Relaxed structures: P6322 BaAl2O4(0001) on Pnma BaCO3(100)

2 cells of BaAl2O4(0001) on 1 of BaCO3(100), with [11-20] along [010]; the film is strained by +2.7% and −0.7% in the plane and −0.4% along its normal. The learned potential PET-MAD placed the film on the substrate, for up to three pairs of terminations. DFT then relaxed up to 6 Å on each side of the interface, with the rest of the substrate held and the rest of the film rigid, and the same atoms of each slab alone.

The interface (20 Al, 22 Ba, 12 C and 76 O atoms), relaxed in r2SCAN+rVV10:
130
Lattice="5.3228 0 0 0 8.9186 0 0 0 53.76" pbc="T T F"
C 1.335 2.238 7.241
O 0.221 1.583 7.259
O 2.446 1.579 7.284
O 1.337 3.523 7.255
Ba 3.994 3.58 8.107
Ba 1.326 8.274 8.207
O 2.872 6.088 9.075
O 5.106 6.087 9.086
C 3.989 6.724 9.104
O 3.99 8.019 9.094
O 1.331 0.887 10.338
C 1.332 2.182 10.293
O 0.215 2.82 10.296
O 2.448 2.82 10.3
Ba 1.333 5.201 11.217
Ba 3.991 0.742 11.32
O 3.992 5.343 12.271
C 3.992 6.636 12.32
O 2.871 7.284 12.321
O 5.113 7.284 12.321
O 0.21 1.635 13.377
O 2.452 1.635 13.377
C 1.331 2.283 13.378
O 1.331 3.576 13.427
Ba 3.992 3.711 14.443
Ba 1.331 8.171 14.391
O 3.992 8.036 15.407
O 2.871 6.094 15.457
O 5.113 6.094 15.457
C 3.992 6.742 15.456
C 1.331 2.176 16.514
O 0.21 2.825 16.513
O 2.452 2.825 16.513
O 1.331 0.883 16.563
Ba 1.331 5.207 17.527
Ba 3.992 0.748 17.578
O 3.992 5.343 18.543
C 3.992 6.636 18.591
O 2.871 7.284 18.592
O 5.113 7.284 18.592
O 0.21 1.635 19.649
O 2.452 1.635 19.649
C 1.331 2.283 19.649
O 1.331 3.568 19.712
Ba 3.992 3.713 20.726
Ba 1.33 8.172 20.659
O 2.874 6.093 21.639
O 5.108 6.094 21.644
C 3.99 6.736 21.649
O 3.99 8.027 21.623
C 1.33 2.168 22.891
O 0.213 2.809 22.87
O 2.447 2.81 22.869
O 1.331 0.877 22.983
Ba 3.99 0.72 23.8
Ba 1.327 5.213 23.801
O 3.992 5.369 24.54
C 3.993 6.65 24.643
O 2.877 7.295 24.657
O 5.104 7.298 24.686
O 3.91 1.018 26.347
O 1.295 4.829 26.399
Ba 3.982 3.767 26.674
Ba 1.375 8.206 26.65
Al 3.997 0.798 28.084
Al 1.346 5.117 28.114
O 2.332 6.54 28.521
O 4.741 8.182 28.557
O 2.332 0.828 28.693
O 4.994 2.129 28.677
O 5.011 5.31 28.709
O 2.163 3.721 28.823
Al 3.992 6.686 29.104
Al 1.353 2.207 29.168
O 1.293 2.121 30.893
Ba 3.994 3.662 30.88
O 3.925 6.708 30.854
Ba 1.318 8.142 30.884
Al 1.292 2.206 32.612
Al 3.953 6.665 32.612
O 0.323 0.82 33.081
O 2.984 2.118 33.083
O 0.509 3.699 33.086
O 2.984 5.279 33.081
O 0.322 6.577 33.083
O 3.17 8.158 33.086
Al 3.954 0.733 33.554
Al 1.293 5.193 33.554
O 3.959 0.755 35.291
Ba 3.96 3.724 35.29
O 1.298 5.215 35.291
Ba 1.298 8.183 35.29
Al 3.963 0.734 37.028
Al 1.302 5.194 37.028
O 2.271 0.821 37.5
O 4.933 2.119 37.499
O 2.085 3.7 37.498
O 4.933 5.28 37.5
O 2.272 6.579 37.499
O 4.747 8.159 37.498
Al 1.302 2.207 37.97
Al 3.963 6.666 37.97
O 1.297 2.189 39.707
Ba 3.959 3.677 39.707
O 3.958 6.648 39.707
Ba 1.298 8.136 39.707
Al 1.292 2.206 41.443
Al 3.953 6.665 41.443
O 0.323 0.82 41.912
O 2.984 2.118 41.914
O 0.509 3.699 41.917
O 2.984 5.279 41.912
O 0.322 6.577 41.914
O 3.17 8.158 41.917
Al 3.954 0.733 42.386
Al 1.293 5.193 42.386
O 3.961 0.76 44.121
Ba 3.967 3.721 44.14
O 1.3 5.219 44.121
Ba 1.305 8.181 44.14
Al 3.98 0.734 45.866
Al 1.318 5.193 45.866
O 2.299 0.835 46.303
O 4.98 2.092 46.284
O 2.074 3.689 46.284
O 4.96 5.294 46.303
O 2.319 6.552 46.284
O 4.736 8.149 46.284
Al 1.325 2.196 46.501
Al 3.986 6.656 46.501

The strained slab of P6322 BaAl2O4(0001) alone (20 Al, 10 Ba and 40 O atoms), relaxed in r2SCAN+rVV10:
70
Lattice="5.3228 0 0 0 8.9186 0 0 0 33.6" pbc="T T F"
O 3.477 0.975 6.757
O 1.533 5.337 6.77
Ba 3.739 3.603 6.944
Ba 1.443 8.01 7.054
Al 3.845 0.691 8.431
Al 1.269 5.113 8.474
O 4.606 8.034 8.721
O 2.016 3.571 8.929
O 4.891 1.984 9.018
O 4.876 5.176 8.957
O 2.232 0.667 9.199
O 2.189 6.444 9.218
Al 1.254 2.101 9.501
Al 3.935 6.589 9.466
O 1.249 2.24 11.229
Ba 3.953 3.615 11.212
O 4.074 6.688 11.207
Ba 1.291 8.072 11.277
Al 1.296 2.203 12.958
Al 3.957 6.662 12.958
O 0.327 0.816 13.427
O 2.988 2.114 13.43
O 0.513 3.695 13.432
O 2.988 5.276 13.427
O 0.327 6.574 13.43
O 3.174 8.154 13.432
Al 3.958 0.73 13.901
Al 1.297 5.189 13.901
O 3.963 0.752 15.637
Ba 3.964 3.72 15.636
O 1.302 5.211 15.637
Ba 1.302 8.179 15.636
Al 3.967 0.731 17.374
Al 1.306 5.19 17.374
O 2.275 0.818 17.846
O 4.937 2.116 17.845
O 2.089 3.696 17.845
O 4.937 5.277 17.846
O 2.276 6.575 17.845
O 4.751 8.156 17.845
Al 1.306 2.204 18.317
Al 3.968 6.663 18.317
O 1.301 2.185 20.053
Ba 3.963 3.673 20.053
O 3.962 6.645 20.053
Ba 1.302 8.133 20.053
Al 1.296 2.203 21.79
Al 3.957 6.662 21.79
O 0.327 0.816 22.258
O 2.988 2.114 22.261
O 0.513 3.695 22.264
O 2.988 5.276 22.258
O 0.327 6.574 22.261
O 3.174 8.154 22.264
Al 3.958 0.73 22.732
Al 1.297 5.189 22.732
O 3.965 0.756 24.467
Ba 3.971 3.718 24.487
O 1.304 5.216 24.467
Ba 1.31 8.177 24.487
Al 3.984 0.73 26.213
Al 1.322 5.19 26.213
O 2.303 0.831 26.649
O 4.984 2.089 26.631
O 2.078 3.686 26.63
O 4.964 5.291 26.649
O 2.323 6.548 26.631
O 4.74 8.145 26.63
Al 1.329 2.193 26.847
Al 3.99 6.652 26.847

The interface (20 Al, 22 Ba, 12 C and 76 O atoms), relaxed in r2SCAN+rVV10:
130
Lattice="5.3228 0 0 0 8.9186 0 0 0 53.76" pbc="T T F"
O 0.221 1.583 7.094
O 2.446 1.579 7.119
C 1.335 2.238 7.076
O 1.337 3.523 7.09
Ba 3.994 3.58 7.942
Ba 1.326 8.274 8.042
O 2.872 6.088 8.91
O 5.106 6.087 8.921
C 3.989 6.724 8.939
O 3.99 8.019 8.929
C 1.332 2.182 10.127
O 0.215 2.82 10.131
O 2.448 2.82 10.135
O 1.331 0.887 10.173
Ba 1.333 5.201 11.053
Ba 3.991 0.742 11.155
O 3.992 5.343 12.106
C 3.992 6.636 12.155
O 2.871 7.284 12.156
O 5.113 7.284 12.156
O 0.21 1.635 13.212
O 2.452 1.635 13.212
C 1.331 2.283 13.213
O 1.331 3.576 13.262
Ba 1.331 8.171 14.226
Ba 3.992 3.711 14.278
O 3.992 8.036 15.242
O 2.871 6.094 15.292
O 5.113 6.094 15.292
C 3.992 6.742 15.291
C 1.331 2.176 16.349
O 0.21 2.825 16.348
O 2.452 2.825 16.348
O 1.331 0.883 16.398
Ba 3.992 0.748 17.413
Ba 1.331 5.207 17.362
O 3.992 5.343 18.378
C 3.992 6.636 18.427
O 2.871 7.284 18.427
O 5.113 7.284 18.427
O 0.21 1.635 19.484
O 2.452 1.635 19.484
C 1.331 2.283 19.485
O 1.331 3.568 19.552
Ba 1.33 8.177 20.484
Ba 3.994 3.698 20.574
O 5.101 6.093 21.434
O 2.866 6.102 21.473
C 3.987 6.739 21.486
O 3.99 8.031 21.51
C 1.358 2.104 22.706
O 0.233 2.744 22.742
O 2.466 2.754 22.655
O 1.363 0.817 22.773
Ba 1.298 5.179 23.572
Ba 4.03 0.681 23.704
O 3.919 5.265 24.174
C 3.975 6.493 24.446
O 5.033 7.19 24.414
O 2.827 7.133 24.746
O 3.291 0.554 26.246
O 0.677 4.994 26.315
Al 2.752 7.824 26.435
Al 5.318 3.491 26.681
O 3.659 3.305 26.921
O 0.995 2.185 27.045
O 1.174 7.754 27.108
Al 2.71 1.86 27.223
Al 0.16 6.367 27.291
O 3.809 6.823 27.365
O 2.897 1.501 28.923
O 0.327 5.774 28.949
Ba 0.119 0.274 28.991
Ba 2.866 4.819 29.033
Al 2.838 1.594 30.673
Al 0.191 6.038 30.68
O 2.057 0.1 31.172
O 4.532 1.681 31.169
O 1.871 2.979 31.166
O 4.718 4.559 31.172
O 1.871 6.14 31.169
O 4.532 7.438 31.166
Al 0.18 3.065 31.64
Al 2.841 7.524 31.64
Ba 0.185 0.075 33.375
O 0.185 3.043 33.377
Ba 2.847 4.534 33.375
O 2.846 7.502 33.377
Al 0.188 3.064 35.113
Al 2.85 7.524 35.113
O 3.634 0.099 35.584
O 1.159 1.679 35.584
O 3.82 2.977 35.585
O 0.972 4.558 35.584
O 3.82 6.139 35.584
O 1.158 7.437 35.585
Al 2.85 1.591 36.056
Al 0.189 6.051 36.056
Ba 0.184 0.122 37.792
O 2.845 1.61 37.792
Ba 2.846 4.581 37.792
O 0.184 6.069 37.792
Al 2.84 1.593 39.529
Al 0.178 6.052 39.529
O 2.057 0.1 40.003
O 4.532 1.681 40
O 1.871 2.979 39.997
O 4.718 4.559 40.003
O 1.871 6.14 40
O 4.532 7.438 39.997
Al 0.18 3.065 40.471
Al 2.841 7.524 40.471
Ba 0.169 0.002 42.19
O 0.231 3.11 42.209
Ba 2.83 4.462 42.19
O 2.892 7.569 42.209
Al 0.142 2.953 43.942
Al 2.803 7.413 43.942
O 1.094 1.516 44.327
O 3.745 2.804 44.292
O 3.756 5.976 44.327
O 1.084 7.263 44.292
O 0.853 4.399 44.64
O 3.514 8.858 44.64
Al 2.753 1.505 44.987
Al 0.092 5.964 44.987
Ba 2.819 4.391 46.445
Ba 0.157 8.85 46.445
O 2.657 1.82 46.688
O 5.319 6.279 46.688

The strained slab of P6322 BaAl2O4(0001) alone (20 Al, 10 Ba and 40 O atoms), relaxed in r2SCAN+rVV10:
70
Lattice="5.3228 0 0 0 8.9186 0 0 0 33.6" pbc="T T F"
Al 0.236 3.042 6.765
Al 2.897 7.501 6.765
O 1.208 1.676 6.907
O 3.87 6.135 6.906
O 3.647 0.073 6.987
O 3.892 2.939 6.984
O 0.986 4.532 6.987
O 1.231 7.398 6.984
Al 2.88 1.582 7.379
Al 0.219 6.041 7.379
Ba 0.208 0.114 9.12
O 2.823 1.617 9.125
Ba 2.87 4.574 9.12
O 0.161 6.076 9.125
Al 2.838 1.591 10.861
Al 0.176 6.051 10.861
O 2.054 0.098 11.337
O 4.529 1.679 11.334
O 1.868 2.977 11.331
O 4.716 4.558 11.337
O 1.868 6.138 11.334
O 4.529 7.436 11.331
Al 0.177 3.063 11.805
Al 2.838 7.523 11.805
Ba 0.182 0.073 13.54
O 0.182 3.041 13.542
Ba 2.844 4.532 13.54
O 2.843 7.501 13.542
Al 0.186 3.062 15.278
Al 2.847 7.522 15.278
O 3.631 0.097 15.749
O 1.156 1.678 15.749
O 0.969 4.556 15.749
O 3.817 6.137 15.749
O 3.817 2.976 15.751
O 1.155 7.435 15.751
Al 2.847 1.59 16.221
Al 0.186 6.049 16.221
Ba 0.181 0.12 17.957
O 2.842 1.608 17.957
Ba 2.843 4.579 17.957
O 0.181 6.067 17.957
Al 2.837 1.591 19.694
Al 0.175 6.05 19.694
O 2.054 0.098 20.168
O 4.529 1.679 20.165
O 1.868 2.977 20.162
O 4.716 4.558 20.168
O 1.868 6.138 20.165
O 4.529 7.436 20.162
Al 0.177 3.063 20.636
Al 2.838 7.523 20.636
Ba 0.166 0.001 22.355
O 0.228 3.108 22.375
Ba 2.827 4.46 22.355
O 2.889 7.568 22.375
Al 0.139 2.952 24.107
Al 2.8 7.411 24.107
O 1.091 1.515 24.492
O 3.743 2.803 24.457
O 3.753 5.974 24.492
O 1.081 7.262 24.457
O 0.85 4.397 24.805
O 3.511 8.857 24.805
Al 2.75 1.503 25.152
Al 0.089 5.962 25.152
Ba 2.816 4.389 26.61
Ba 0.154 8.849 26.61
O 2.654 1.818 26.853
O 5.316 6.278 26.853
